Relaxed structures: MoFe3B4

The Fe and Mo atoms of MoFe3B4 were arranged in different patterns on the sites that they share. All patterns used one cell of 16 atoms with 8 of these sites, and the atoms and the lattice relaxed.

MoFe3B4 (Pm), spin-polarized, relaxed in r2SCAN (VASP):
{"group": "Pm", "cell": {"a": 4.213, "b": 2.98, "c": 5.669, "beta": 90.72}, "sites": [["B", "1a", 0.4923, 0, 0.8493], ["B", "1a", 0.7664, 0, 0.3631], ["B", "1b", 0.2786, 0.5, 0.7836], ["B", "1b", 0.9769, 0.5, 0.2978], ["Fe", "1a", 0.2596, 0, 0.4959], ["Fe", "1b", 0.4898, 0.5, 0.1576], ["Fe", "1b", 0.7479, 0.5, 0.6334], ["Mo", "1a", 0.9953, 0, 0.9995]]}

MoFe3B4 (Cm), spin-polarized, relaxed in PBEsol (VASP):
{"group": "Cm", "cell": {"a": 8.321, "b": 5.863, "c": 6.94, "beta": 126.54}, "sites": [["B", "2a", 0.1022, 0, 0.7154], ["B", "2a", 0.1105, 0.5, 0.705], ["B", "2a", 0.473, 0, 0.2131], ["B", "2a", 0.4796, 0.5, 0.2042], ["B", "4b", 0.0581, 0.2414, 0.1399], ["B", "4b", 0.4606, 0.2489, 0.6437], ["Fe", "2a", 0.3052, 0, 0.3589], ["Fe", "2a", 0.4216, 0.5, 0.8483], ["Fe", "4b", 0.1236, 0.2474, 0.4919], ["Fe", "4b", 0.2442, 0.2489, 0.9966], ["Mo", "2a", 0.2987, 0.5, 0.3496], ["Mo", "2a", 0.4231, 0, 0.8503]]}

MoFe3B4 (P-1), spin-polarized, relaxed in PBEsol (VASP):
{"group": "P-1", "cell": {"a": 5.071, "b": 5.114, "c": 6.298, "alpha": 104.14, "beta": 107.12, "gamma": 109.45}, "sites": [["B", "2i", 0.0916, 0.7021, 0.0332], ["B", "2i", 0.2125, 0.087, 0.5403], ["B", "2i", 0.309, 0.4057, 0.4618], ["B", "2i", 0.4287, 0.8059, 0.9751], ["Fe", "2i", 0.0896, 0.9703, 0.8221], ["Fe", "2i", 0.3941, 0.5088, 0.1709], ["Fe", "2i", 0.4691, 0.0861, 0.3111], ["Mo", "2i", 0.0248, 0.401, 0.6775]]}

MoFe3B4 (Cc), spin-polarized, relaxed in PBEsol (VASP):
{"group": "Cc", "cell": {"a": 5.86, "b": 11.09, "c": 5.072, "beta": 125.1}, "sites": [["B", "4a", 0.039, 0.134, 0.4916], ["B", "4a", 0.0475, 0.3633, 0.0267], ["B", "4a", 0.4039, 0.4014, 0.2406], ["B", "4a", 0.4093, 0.1027, 0.7372], ["Fe", "4a", 0.1618, 0.4629, 0.7503], ["Fe", "4a", 0.1643, 0.0338, 0.2459], ["Fe", "4a", 0.2882, 0.2834, 0.5067], ["Mo", "4a", 0.2924, 0.2123, 0.0086]]}
